Relaxed structures from a DFT study of these cases:
- a top Ga atom (originally bonded to 3 F and 2 O) carrying 2 hfac (the surface has 2 F fewer) on fluorinated β-Ga2O3(010), with 11.6 F per nm²
- the reaction Ga(hfac)* + F* + Hhfac(g) → Ga(hfac)2* + HF(g) at a top Ga atom (originally bonded to 3 F and 2 O) on fluorinated β-Ga2O3(010), with 11.6 F per nm²
- the reaction Ga(hfac)2* + F* → Ga vacancy + GaF(hfac)2(g) at a top Ga atom (originally bonded to 3 F and 2 O) on fluorinated β-Ga2O3(010), with 11.6 F per nm²
- the reaction Ga* + 3 F* → Ga vacancy + GaF3(g) at a top Ga atom (originally bonded to 3 F and 2 O) on fluorinated β-Ga2O3(010), with 11.6 F per nm²
- a top Ga atom (originally bonded to 3 F and 2 O) carrying 1 hfac (the surface has 1 F fewer) on fluorinated β-Ga2O3(010), with 11.6 F per nm²
- the reaction Ga* + 3 F* + 2 Hhfac(g) → Ga vacancy + GaF(hfac)2(g) + 2 HF(g) at a top Ga atom (originally bonded to 3 F and 2 O) on fluorinated β-Ga2O3(010), with 11.6 F per nm²
- the vacancy left by removing a top Ga atom (originally bonded to 3 F and 2 O) and 3 F on fluorinated β-Ga2O3(010), with 11.6 F per nm²

They can include metastable forms and reference structures, such as a clean host or a free molecule. Learned potentials proposed many of the starting structures, and made any amorphous part.

A slab (C10F42Ga48H2O60), relaxed in r2SCAN+rVV10 with the first 48 atoms held:
162
Lattice="11.595 0 0 -2.9132 11.8541 0 0 0 30" pbc="T T F"
F 0.421 1.846 6.002
F 6.207 1.847 6.006
F 2.45 10.017 6.001
F 8.243 10.016 6
F 1.438 5.93 6.186
F 7.235 5.929 6.186
F 4.337 5.929 6.371
F 10.134 5.93 6.371
Ga 0.072 5.023 7.224
Ga 5.868 5.022 7.224
Ga 2.802 6.839 7.224
Ga 8.6 6.838 7.224
F 1.545 0.019 7.572
F 7.342 0.02 7.572
Ga 1.18 1.976 7.566
Ga 6.975 1.976 7.567
O 1.456 3.825 7.609
F 4.438 3.794 7.647
O 7.253 3.825 7.608
F 10.237 3.793 7.646
O 1.418 8.035 7.608
O 7.216 8.034 7.609
F -1.565 8.067 7.646
F 4.232 8.066 7.645
Ga 1.692 9.885 7.566
Ga 7.489 9.884 7.566
F 1.327 11.842 7.574
F 7.126 11.844 7.573
O 0.003 5.939 8.832
O 2.871 5.923 8.832
O 5.801 5.938 8.832
O 8.669 5.922 8.832
O 2.711 2.022 8.922
O 8.508 2.022 8.923
Ga 2.882 4.02 8.894
Ga 8.68 4.019 8.893
Ga -0.009 7.841 8.893
Ga 5.79 7.84 8.894
O 0.161 9.838 8.921
O 5.959 9.839 8.92
Ga 4.268 1.071 9.055
Ga 10.066 1.071 9.054
O 0.104 1.823 9.086
O 5.9 1.823 9.087
O 2.77 10.037 9.085
O 8.567 10.038 9.085
Ga -1.396 10.79 9.053
Ga 4.402 10.79 9.053
Ga -0.044 4.857 10.325
Ga 2.913 7.025 10.309
Ga 8.716 7.013 10.316
O 4.15 3.976 10.356
O 9.949 3.971 10.38
Ga 5.751 4.871 10.368
O -1.278 7.904 10.378
O 4.529 7.885 10.383
Ga 1.35 1.856 10.549
O 7.325 3.847 10.483
O 1.527 3.852 10.459
O 1.342 8.034 10.478
O 7.138 8.003 10.461
O 4.274 0.077 10.615
O 10.061 0.054 10.578
Ga 7.124 1.858 10.566
Ga 1.537 10.023 10.57
Ga 7.327 9.997 10.55
O -1.386 11.801 10.575
O 4.411 11.797 10.59
O 2.802 6.015 11.847
Ga 2.955 4.087 11.859
Ga 8.764 4.083 11.895
O 0.058 5.889 11.861
O 8.622 5.993 11.856
Ga 5.724 7.739 11.893
Ga -0.103 7.802 11.895
O 2.776 2.052 11.96
O 8.591 2.081 11.981
O 5.852 5.827 11.951
O 0.099 9.799 12.005
O 5.893 9.78 11.976
Ga 10.164 1.079 12.109
O 5.989 1.909 12.115
O 0.165 1.96 12.061
O 2.695 9.943 12.109
O 8.525 9.901 12.053
Ga -1.478 10.79 12.11
Ga 4.323 10.775 12.132
Ga 4.357 1.077 12.197
O 4.173 4.025 13.264
O 10.002 4.127 13.376
Ga 0.052 4.851 13.382
Ga 2.843 7.035 13.364
Ga 8.64 7.002 13.384
O -1.316 7.765 13.394
O 4.469 7.803 13.355
O 7.103 7.982 13.449
Ga 1.456 1.931 13.52
O 1.608 3.918 13.475
Ga 7.24 9.937 13.509
O 1.457 0.008 13.616
Ga 7.301 1.881 13.554
O 7.394 3.899 13.578
Ga 5.773 4.784 13.552
O 1.296 7.991 13.558
Ga 1.433 10.007 13.591
O 7.238 11.838 13.598
O 4.403 11.817 13.662
O 4.354 0.051 13.764
O 2.849 2.104 14.805
O 8.726 2.113 14.816
F -0.079 2.184 14.788
F 2.902 5.941 14.821
F 6.178 6.083 14.807
F 8.76 9.673 14.82
F 5.889 1.946 14.904
Ga 3.145 3.959 14.895
Ga 8.906 3.977 14.889
F 0.131 5.929 14.862
F 8.718 5.972 14.892
Ga -0.191 7.882 14.884
Ga 5.565 7.882 14.857
O 5.914 9.702 14.9
O -0.001 9.766 14.868
F 3.029 9.752 14.857
Ga 10.105 0.949 15.175
Ga -1.453 10.895 15.178
Ga 4.551 10.885 15.244
Ga 4.275 1.093 15.37
F 4.849 4.212 15.589
F -0.009 0.047 16.036
F 8.78 0.034 16.248
F 4.74 7.605 16.382
O 2.909 11.669 16.428
O -0.016 11.754 16.445
F 9.463 4.099 16.541
O 2.158 4.179 16.544
F -0.636 7.741 16.571
O 4.212 2.051 17.102
F 4.644 9.945 17.434
F -1.809 10.057 17.412
F 6.84 2.396 17.625
C 0.213 11.229 17.587
C 2.669 11.184 17.578
C 2.635 4.522 17.661
F 1.996 6.786 17.677
C 4.565 2.99 17.867
C 1.435 11.038 18.2
C 3.802 4.079 18.28
F 0.518 5.331 18.314
C 1.811 5.632 18.339
C 3.896 10.637 18.328
C -1.046 10.733 18.308
C 5.943 2.805 18.524
F 4.641 11.618 18.818
F -1.754 11.769 18.754
F 6.402 3.903 19.117
H 4.164 4.65 19.122
H 1.428 10.594 19.182
F 3.572 9.808 19.31
F -0.785 9.922 19.318
F 5.843 1.837 19.471
F 2.175 5.835 19.618

A slab (C10F42Ga48H2O60), relaxed in r2SCAN+rVV10 with the first 48 atoms held:
162
Lattice="11.595 0 0 -2.9132 11.8541 0 0 0 30" pbc="T T F"
F 0.421 1.846 6.002
F 6.207 1.847 6.006
F 2.45 10.017 6.001
F 8.243 10.016 6
F 1.438 5.93 6.186
F 7.235 5.929 6.186
F 4.337 5.929 6.371
F 10.134 5.93 6.371
Ga 0.072 5.023 7.224
Ga 5.868 5.022 7.224
Ga 2.802 6.839 7.224
Ga 8.6 6.838 7.224
F 1.545 0.019 7.572
F 7.342 0.02 7.572
Ga 1.18 1.976 7.566
Ga 6.975 1.976 7.567
O 1.456 3.825 7.609
F 4.438 3.794 7.647
O 7.253 3.825 7.608
F 10.237 3.793 7.646
O 1.418 8.035 7.608
O 7.216 8.034 7.609
F -1.565 8.067 7.646
F 4.232 8.066 7.645
Ga 1.692 9.885 7.566
Ga 7.489 9.884 7.566
F 1.327 11.842 7.574
F 7.126 11.844 7.573
O 0.003 5.939 8.832
O 2.871 5.923 8.832
O 5.801 5.938 8.832
O 8.669 5.922 8.832
O 2.711 2.022 8.922
O 8.508 2.022 8.923
Ga 2.882 4.02 8.894
Ga 8.68 4.019 8.893
Ga -0.009 7.841 8.893
Ga 5.79 7.84 8.894
O 0.161 9.838 8.921
O 5.959 9.839 8.92
Ga 4.268 1.071 9.055
Ga 10.066 1.071 9.054
O 0.104 1.823 9.086
O 5.9 1.823 9.087
O 2.77 10.037 9.085
O 8.567 10.038 9.085
Ga -1.396 10.79 9.053
Ga 4.402 10.79 9.053
Ga -0.044 4.857 10.325
Ga 2.913 7.025 10.309
Ga 8.716 7.013 10.316
O 4.15 3.976 10.355
O 9.949 3.972 10.38
Ga 5.751 4.871 10.368
O -1.278 7.904 10.379
O 4.529 7.885 10.383
Ga 1.35 1.856 10.549
O 7.325 3.847 10.483
O 1.527 3.853 10.46
O 1.342 8.034 10.478
O 7.138 8.003 10.461
O 4.274 0.077 10.615
O 10.061 0.054 10.578
Ga 7.124 1.858 10.566
Ga 1.537 10.023 10.57
Ga 7.327 9.997 10.55
O -1.386 11.802 10.575
O 4.411 11.797 10.59
O 2.802 6.015 11.848
Ga 2.955 4.087 11.86
Ga 8.764 4.082 11.895
O 0.058 5.889 11.862
O 8.622 5.993 11.857
Ga 5.724 7.739 11.893
Ga -0.103 7.802 11.895
O 2.776 2.052 11.961
O 8.591 2.081 11.981
O 5.852 5.827 11.951
O 0.099 9.798 12.005
O 5.894 9.779 11.976
Ga 10.164 1.079 12.109
O 5.989 1.91 12.115
O 0.165 1.961 12.061
O 2.695 9.943 12.109
O 8.526 9.901 12.053
Ga -1.478 10.79 12.11
Ga 4.324 10.774 12.132
Ga 4.357 1.077 12.197
O 4.173 4.025 13.264
O 10.002 4.126 13.375
Ga 0.052 4.851 13.383
Ga 2.844 7.035 13.365
Ga 8.641 7.002 13.385
O -1.315 7.764 13.396
O 4.47 7.802 13.355
O 7.104 7.981 13.449
Ga 1.456 1.932 13.521
O 1.608 3.919 13.476
Ga 7.241 9.937 13.508
O 1.457 0.009 13.616
Ga 7.3 1.88 13.553
O 7.394 3.898 13.578
Ga 5.773 4.784 13.552
O 1.297 7.992 13.558
Ga 1.433 10.007 13.591
O 7.238 11.838 13.598
O 4.403 11.817 13.661
O 4.353 0.051 13.764
O 2.849 2.104 14.806
O 8.726 2.112 14.815
F -0.079 2.184 14.789
F 2.902 5.941 14.822
F 6.179 6.082 14.806
F 8.761 9.673 14.821
F 5.889 1.945 14.905
Ga 3.146 3.959 14.896
Ga 8.906 3.976 14.888
F 0.131 5.928 14.863
F 8.719 5.971 14.893
Ga -0.188 7.882 14.885
Ga 5.567 7.882 14.856
O 5.915 9.702 14.899
O -0.001 9.767 14.866
F 3.029 9.752 14.856
Ga 10.104 0.949 15.175
Ga -1.453 10.895 15.177
Ga 4.551 10.884 15.242
Ga 4.275 1.091 15.37
F 4.849 4.212 15.589
F -0.01 0.047 16.036
F 8.779 0.033 16.247
F 4.742 7.603 16.381
O 2.907 11.668 16.428
O -0.017 11.754 16.444
F 9.467 4.096 16.54
O 2.161 4.182 16.547
F -0.618 7.743 16.576
O 4.211 2.052 17.102
F 4.642 9.943 17.43
F -1.81 10.057 17.416
F 6.84 2.391 17.634
C 0.211 11.23 17.587
C 2.667 11.181 17.577
C 2.636 4.521 17.665
F 2.016 6.79 17.711
C 4.565 2.988 17.871
C 1.432 11.037 18.2
C 3.803 4.077 18.284
F 0.515 5.338 18.3
C 1.81 5.626 18.349
C 3.893 10.631 18.326
C -1.049 10.738 18.309
C 5.939 2.795 18.532
F -1.757 11.777 18.748
F 4.637 11.61 18.821
F 6.398 3.888 19.135
H 4.162 4.644 19.13
H 1.426 10.592 19.182
F 3.568 9.798 19.304
F -0.788 9.932 19.324
F 5.833 1.821 19.472
F 2.157 5.803 19.637

A slab (C10F42Ga48H2O60), relaxed in r2SCAN+rVV10 with the first 48 atoms held:
162
Lattice="11.595 0 0 -2.9132 11.8541 0 0 0 30" pbc="T T F"
F 0.421 1.846 6.002
F 6.207 1.847 6.006
F 2.45 10.017 6.001
F 8.243 10.016 6
F 1.438 5.93 6.186
F 7.235 5.929 6.186
F 4.337 5.929 6.371
F 10.134 5.93 6.371
Ga 0.072 5.023 7.224
Ga 5.868 5.022 7.224
Ga 2.802 6.839 7.224
Ga 8.6 6.838 7.224
F 1.545 0.019 7.572
F 7.342 0.02 7.572
Ga 1.18 1.976 7.566
Ga 6.975 1.976 7.567
O 1.456 3.825 7.609
F 4.438 3.794 7.647
O 7.253 3.825 7.608
F 10.237 3.793 7.646
O 1.418 8.035 7.608
O 7.216 8.034 7.609
F -1.565 8.067 7.646
F 4.232 8.066 7.645
Ga 1.692 9.885 7.566
Ga 7.489 9.884 7.566
F 1.327 11.842 7.574
F 7.126 11.844 7.573
O 0.003 5.939 8.832
O 2.871 5.923 8.832
O 5.801 5.938 8.832
O 8.669 5.922 8.832
O 2.711 2.022 8.922
O 8.508 2.022 8.923
Ga 2.882 4.02 8.894
Ga 8.68 4.019 8.893
Ga -0.009 7.841 8.893
Ga 5.79 7.84 8.894
O 0.161 9.838 8.921
O 5.959 9.839 8.92
Ga 4.268 1.071 9.055
Ga 10.066 1.071 9.054
O 0.104 1.823 9.086
O 5.9 1.823 9.087
O 2.77 10.037 9.085
O 8.567 10.038 9.085
Ga -1.396 10.79 9.053
Ga 4.402 10.79 9.053
Ga -0.038 4.853 10.324
Ga 5.753 4.852 10.335
Ga 2.91 7.017 10.317
Ga 8.715 7.015 10.315
O 4.149 3.969 10.375
O 9.951 3.97 10.377
O -1.28 7.906 10.379
O 4.52 7.89 10.376
O 7.328 3.842 10.476
O 1.534 3.851 10.463
O 1.341 8.029 10.477
O 7.136 8.006 10.461
O 4.269 0.076 10.612
O 10.062 0.051 10.578
Ga 1.351 1.863 10.552
Ga 7.129 1.853 10.564
Ga 1.533 10.02 10.566
Ga 7.328 9.997 10.551
O -1.391 11.804 10.577
O 4.411 11.794 10.592
Ga 2.97 4.081 11.901
Ga 8.769 4.079 11.891
O 5.853 5.84 11.895
O 0.051 5.887 11.858
O 2.806 6.004 11.856
O 8.617 5.993 11.851
Ga -0.103 7.802 11.899
Ga 5.708 7.754 11.885
O 2.787 2.062 11.979
O 8.591 2.076 11.976
O 0.095 9.8 11.995
O 5.888 9.774 11.981
Ga 10.164 1.075 12.111
O 5.984 1.919 12.107
O 0.165 1.962 12.062
O 8.518 9.89 12.061
O 2.689 9.951 12.101
Ga -1.484 10.787 12.111
Ga 4.318 10.776 12.136
Ga 4.36 1.07 12.192
O 4.171 4.075 13.368
O 9.988 4.131 13.381
Ga 0.041 4.846 13.376
Ga 5.797 4.811 13.447
Ga 2.829 7.017 13.381
Ga 8.639 7.004 13.377
O -1.322 7.766 13.402
O 4.461 7.769 13.35
Ga 1.449 1.935 13.529
O 1.602 3.923 13.464
O 7.391 3.903 13.543
O 1.283 7.983 13.535
O 7.08 7.951 13.468
Ga 7.232 9.929 13.519
O 1.454 0.013 13.611
Ga 7.292 1.876 13.551
Ga 1.434 10.01 13.589
O 7.236 11.834 13.599
O 4.398 11.816 13.665
O 4.353 0.061 13.768
O 2.807 2.113 14.843
O 8.715 2.114 14.807
F -0.099 2.197 14.781
F 6.039 5.996 14.834
F 3.021 9.722 14.799
F 8.748 9.677 14.82
O -0.018 9.766 14.835
F 5.864 1.994 14.872
Ga 8.875 3.981 14.883
F 0.063 5.918 14.857
F 2.781 5.964 14.869
F 8.649 5.977 14.885
Ga -0.173 7.881 14.882
Ga 5.551 7.857 14.857
O 5.899 9.687 14.893
Ga 3.071 3.996 14.968
Ga 10.102 0.953 15.175
Ga -1.455 10.901 15.176
Ga 4.552 10.877 15.248
Ga 4.251 1.127 15.352
F 0.018 0.064 16.031
F 4.537 4.217 15.972
F 8.822 0.022 16.239
O 1.767 4.003 16.419
F 4.694 7.667 16.373
O 3.027 11.564 16.415
O 0.027 11.716 16.437
F 9.337 4.127 16.556
F -0.423 7.759 16.611
O 4.557 1.863 17.109
F -1.785 10.018 17.354
C 0.284 11.115 17.538
C 1.881 3.686 17.624
F 4.819 9.969 17.604
C 2.763 11.086 17.563
F -0.035 5.026 18.026
C 4.156 2.563 18.079
F -0.245 2.861 18.11
C 1.508 10.889 18.132
C -0.97 10.617 18.267
C 2.965 3.211 18.378
C 0.559 3.906 18.394
C 3.984 10.666 18.398
F 6.427 2.674 18.724
F -1.633 11.653 18.779
F 4.62 11.749 18.834
H 1.492 10.427 19.106
C 5.202 2.546 19.22
F -0.717 9.745 19.222
H 2.857 3.422 19.434
F 3.668 9.904 19.437
F 0.723 3.932 19.727
F 5.143 1.354 19.871
F 5.011 3.501 20.132

A slab (C10F42Ga48H2O60), relaxed in r2SCAN+rVV10 with the first 48 atoms held:
162
Lattice="11.595 0 0 -2.9132 11.8541 0 0 0 30" pbc="T T F"
F 0.421 1.846 6.002
F 6.207 1.847 6.006
F 2.45 10.017 6.001
F 8.243 10.016 6
F 1.438 5.93 6.186
F 7.235 5.929 6.186
F 4.337 5.929 6.371
F 10.134 5.93 6.371
Ga 0.072 5.023 7.224
Ga 5.868 5.022 7.224
Ga 2.802 6.839 7.224
Ga 8.6 6.838 7.224
F 1.545 0.019 7.572
F 7.342 0.02 7.572
Ga 1.18 1.976 7.566
Ga 6.975 1.976 7.567
O 1.456 3.825 7.609
F 4.438 3.794 7.647
O 7.253 3.825 7.608
F 10.237 3.793 7.646
O 1.418 8.035 7.608
O 7.216 8.034 7.609
F -1.565 8.067 7.646
F 4.232 8.066 7.645
Ga 1.692 9.885 7.566
Ga 7.489 9.884 7.566
F 1.327 11.842 7.574
F 7.126 11.844 7.573
O 0.003 5.939 8.832
O 2.871 5.923 8.832
O 5.801 5.938 8.832
O 8.669 5.922 8.832
O 2.711 2.022 8.922
O 8.508 2.022 8.923
Ga 2.882 4.02 8.894
Ga 8.68 4.019 8.893
Ga -0.009 7.841 8.893
Ga 5.79 7.84 8.894
O 0.161 9.838 8.921
O 5.959 9.839 8.92
Ga 4.268 1.071 9.055
Ga 10.066 1.071 9.054
O 0.104 1.823 9.086
O 5.9 1.823 9.087
O 2.77 10.037 9.085
O 8.567 10.038 9.085
Ga -1.396 10.79 9.053
Ga 4.402 10.79 9.053
Ga -0.038 4.851 10.323
Ga 5.753 4.852 10.337
Ga 2.91 7.017 10.317
Ga 8.716 7.016 10.314
O 4.149 3.969 10.376
O 9.951 3.97 10.379
O -1.28 7.906 10.379
O 4.521 7.891 10.375
O 7.327 3.842 10.478
O 1.535 3.851 10.462
O 1.341 8.027 10.475
O 7.136 8.006 10.46
O 4.267 0.077 10.611
O 10.062 0.052 10.578
Ga 1.351 1.863 10.551
Ga 7.129 1.853 10.565
Ga 1.532 10.019 10.564
Ga 7.328 9.997 10.551
O -1.392 11.805 10.577
O 4.412 11.794 10.593
O 8.613 5.992 11.849
Ga 2.969 4.081 11.903
Ga 8.768 4.079 11.893
O 5.849 5.841 11.898
O 0.049 5.885 11.857
O 2.808 6.003 11.856
Ga -0.102 7.8 11.898
Ga 5.708 7.755 11.883
O 2.787 2.063 11.98
O 8.59 2.078 11.976
O 0.096 9.799 11.992
O 5.89 9.775 11.982
Ga 10.163 1.076 12.11
O 5.986 1.913 12.112
O 0.162 1.967 12.06
O 8.521 9.886 12.058
O 2.688 9.956 12.095
Ga -1.481 10.786 12.111
Ga 4.32 10.775 12.141
Ga 4.359 1.069 12.19
O 4.459 7.775 13.343
O 4.17 4.068 13.373
O 9.978 4.144 13.39
Ga 0.037 4.847 13.377
Ga 2.831 7.017 13.381
Ga 8.639 7.005 13.375
O -1.322 7.763 13.4
Ga 1.445 1.937 13.525
O 1.601 3.927 13.461
O 7.38 3.901 13.548
Ga 5.792 4.815 13.451
O 7.077 7.949 13.468
O 1.281 7.977 13.53
Ga 7.24 9.93 13.518
O 1.457 0.015 13.608
Ga 7.293 1.87 13.555
Ga 1.44 10.008 13.586
O 7.244 11.836 13.596
O 4.407 11.81 13.674
O 4.348 0.063 13.769
O 8.723 2.118 14.797
F -0.099 2.212 14.779
F 6.01 6 14.848
F 3.023 9.721 14.769
F 8.755 9.68 14.814
O -0.016 9.763 14.824
F 5.877 1.954 14.895
O 2.787 2.116 14.853
Ga 8.854 3.985 14.888
F 0.065 5.918 14.86
F 2.796 5.963 14.869
F 8.638 5.985 14.885
Ga -0.172 7.881 14.879
Ga 5.546 7.864 14.852
O 5.917 9.687 14.898
Ga 3.071 3.999 14.973
Ga 10.112 0.96 15.17
Ga -1.447 10.904 15.175
Ga 4.231 1.132 15.342
Ga 4.576 10.875 15.262
F 0.033 0.076 16.022
F 4.538 4.166 15.985
F 8.849 0.036 16.239
F 4.635 7.722 16.347
O 1.776 4.026 16.423
O 0.038 11.697 16.441
O 3.103 11.448 16.486
F 9.223 4.136 16.582
F -0.425 7.76 16.608
O 4.568 1.799 17.107
F -1.806 10.013 17.335
C 0.286 11.059 17.528
C 1.833 3.607 17.6
F 4.987 10.018 17.644
C 2.775 10.854 17.552
F -0.317 2.789 17.996
F -0.086 4.953 17.972
C 4.049 2.356 18.111
C 1.495 10.736 18.101
C 0.486 3.821 18.334
C -0.986 10.6 18.253
C 2.849 3.012 18.363
C 3.879 10.158 18.379
F -1.63 11.656 18.748
F 3.49 8.963 18.803
H 1.439 10.205 19.04
F 6.131 1.737 19.089
F -0.77 9.729 19.218
C 4.9 2.139 19.39
H 2.654 3.097 19.425
F 4.172 10.913 19.442
F 0.603 3.813 19.672
F 4.985 3.243 20.133
F 4.331 1.177 20.158

A slab (C10F42Ga48H2O60), relaxed in r2SCAN+rVV10 with the first 48 atoms held:
162
Lattice="11.595 0 0 -2.9132 11.8541 0 0 0 30" pbc="T T F"
F 0.421 1.846 6.002
F 6.207 1.847 6.006
F 2.45 10.017 6.001
F 8.243 10.016 6
F 1.438 5.93 6.186
F 7.235 5.929 6.186
F 4.337 5.929 6.371
F 10.134 5.93 6.371
Ga 0.072 5.023 7.224
Ga 5.868 5.022 7.224
Ga 2.802 6.839 7.224
Ga 8.6 6.838 7.224
F 1.545 0.019 7.572
F 7.342 0.02 7.572
Ga 1.18 1.976 7.566
Ga 6.975 1.976 7.567
O 1.456 3.825 7.609
F 4.438 3.794 7.647
O 7.253 3.825 7.608
F 10.237 3.793 7.646
O 1.418 8.035 7.608
O 7.216 8.034 7.609
F -1.565 8.067 7.646
F 4.232 8.066 7.645
Ga 1.692 9.885 7.566
Ga 7.489 9.884 7.566
F 1.327 11.842 7.574
F 7.126 11.844 7.573
O 0.003 5.939 8.832
O 2.871 5.923 8.832
O 5.801 5.938 8.832
O 8.669 5.922 8.832
O 2.711 2.022 8.922
O 8.508 2.022 8.923
Ga 2.882 4.02 8.894
Ga 8.68 4.019 8.893
Ga -0.009 7.841 8.893
Ga 5.79 7.84 8.894
O 0.161 9.838 8.921
O 5.959 9.839 8.92
Ga 4.268 1.071 9.055
Ga 10.066 1.071 9.054
O 0.104 1.823 9.086
O 5.9 1.823 9.087
O 2.77 10.037 9.085
O 8.567 10.038 9.085
Ga -1.396 10.79 9.053
Ga 4.402 10.79 9.053
Ga 5.763 4.839 10.317
Ga -0.045 4.86 10.337
Ga 2.91 7.021 10.31
Ga 8.714 7.016 10.316
O 4.15 3.968 10.384
O 9.947 3.976 10.388
O -1.278 7.903 10.382
O 4.515 7.901 10.374
Ga 7.144 1.853 10.549
O 7.334 3.844 10.462
O 1.536 3.856 10.471
O 1.341 8.027 10.48
O 7.132 8.007 10.462
O 10.07 0.048 10.576
O 4.255 0.076 10.61
Ga 1.349 1.866 10.551
Ga 1.529 10.019 10.568
Ga 7.328 9.995 10.552
O -1.393 11.807 10.58
O 4.418 11.79 10.588
O 8.601 6 11.848
Ga 2.969 4.092 11.897
Ga 8.764 4.08 11.925
O 5.825 5.846 11.868
O 0.049 5.881 11.881
O 2.812 6.008 11.854
Ga -0.108 7.798 11.908
Ga 5.702 7.762 11.883
O 2.794 2.084 12.003
O 8.6 2.063 11.956
O 0.087 9.8 11.998
O 5.893 9.772 11.985
Ga 10.169 1.071 12.109
O 5.984 1.925 12.061
O 0.171 1.963 12.057
O 8.516 9.879 12.066
O 2.683 9.964 12.104
Ga -1.489 10.783 12.112
Ga 4.321 10.778 12.137
Ga 4.372 1.072 12.184
O 4.158 4.104 13.435
O 9.923 4.151 13.431
Ga -0.037 4.849 13.418
Ga 5.821 4.793 13.382
Ga 8.639 6.969 13.395
Ga 2.821 7.065 13.35
O -1.331 7.749 13.416
O 4.464 7.789 13.355
Ga 1.445 1.915 13.528
Ga 7.305 1.896 13.516
O 1.562 3.945 13.49
O 7.394 3.899 13.463
O 7.073 7.918 13.5
O 1.27 8.01 13.524
Ga 7.236 9.928 13.528
O 1.467 0.005 13.615
Ga 1.43 10.028 13.598
O 7.242 11.836 13.598
O 4.386 11.83 13.655
O 4.325 0.082 13.77
F 5.768 2.088 14.672
F -0.076 2.178 14.739
O 8.693 2.104 14.802
F 5.871 5.902 14.848
F 2.791 6.023 14.84
F 3.018 9.732 14.795
F 8.75 9.681 14.822
O 2.761 2.163 14.897
Ga 2.943 4.048 14.877
F 0.143 5.953 14.866
F 8.583 5.953 14.908
Ga 5.573 7.844 14.856
Ga -0.185 7.891 14.891
O 5.892 9.688 14.877
O -0.012 9.775 14.859
Ga 8.805 3.967 15.053
Ga 10.108 0.982 15.165
Ga -1.452 10.906 15.194
Ga 4.573 10.897 15.237
Ga 4.247 1.176 15.339
F 0.04 0.08 16.028
F 8.866 0.016 16.235
O 7.219 3.875 16.314
F 10.098 3.995 16.267
O 3.098 11.578 16.404
O 0.105 11.772 16.432
F 4.906 7.654 16.463
F 3.247 4.297 16.585
F -0.551 7.75 16.596
O 4.884 1.976 16.961
F -1.695 10.077 17.323
C 6.887 4.228 17.471
F 8.462 6.025 17.461
C 0.361 11.203 17.546
C 2.839 11.166 17.579
F 4.877 10.015 17.68
C 4.802 2.874 17.852
F 2.551 2.195 18.206
C 5.734 3.845 18.175
C 1.585 11.019 18.161
C 7.844 5.161 18.256
C -0.881 10.648 18.264
C 4.055 10.765 18.43
F 7.615 0.013 18.812
C 3.616 2.713 18.822
F -1.57 11.622 18.843
F 8.764 4.405 18.874
H 5.531 4.399 19.079
F 7.199 5.868 19.201
F -0.593 9.722 19.157
H 1.565 10.593 19.152
F 3.261 3.836 19.43
F 3.727 10.068 19.512
F 3.98 1.822 19.787

A molecule (C10F13GaH2O4), relaxed in r2SCAN+rVV10:
30
C10F13GaH2O4
Ga 0.247 0.038 -0.954
F 0.679 0.11 -2.64
O -0.836 1.396 -0.177
C -2.107 1.458 -0.173
C -2.624 2.763 0.445
F -2.214 2.856 1.715
F -2.143 3.811 -0.23
F -3.96 2.833 0.431
C -3.004 0.51 -0.627
C -2.549 -0.712 -1.132
C -3.571 -1.779 -1.56
F -4.826 -1.315 -1.528
F -3.31 -2.198 -2.798
F -3.494 -2.828 -0.732
O -1.356 -1.079 -1.259
H -4.062 0.704 -0.565
O 0.849 -1.399 0.138
C 1.958 -1.483 0.758
C 2.139 -2.843 1.444
F 2.078 -3.824 0.539
F 1.162 -3.032 2.337
F 3.311 -2.934 2.081
C 2.94 -0.519 0.873
C 2.762 0.747 0.305
C 3.839 1.826 0.511
F 3.345 2.808 1.274
F 4.93 1.338 1.116
F 4.205 2.343 -0.661
O 1.775 1.143 -0.36
H 3.837 -0.735 1.428
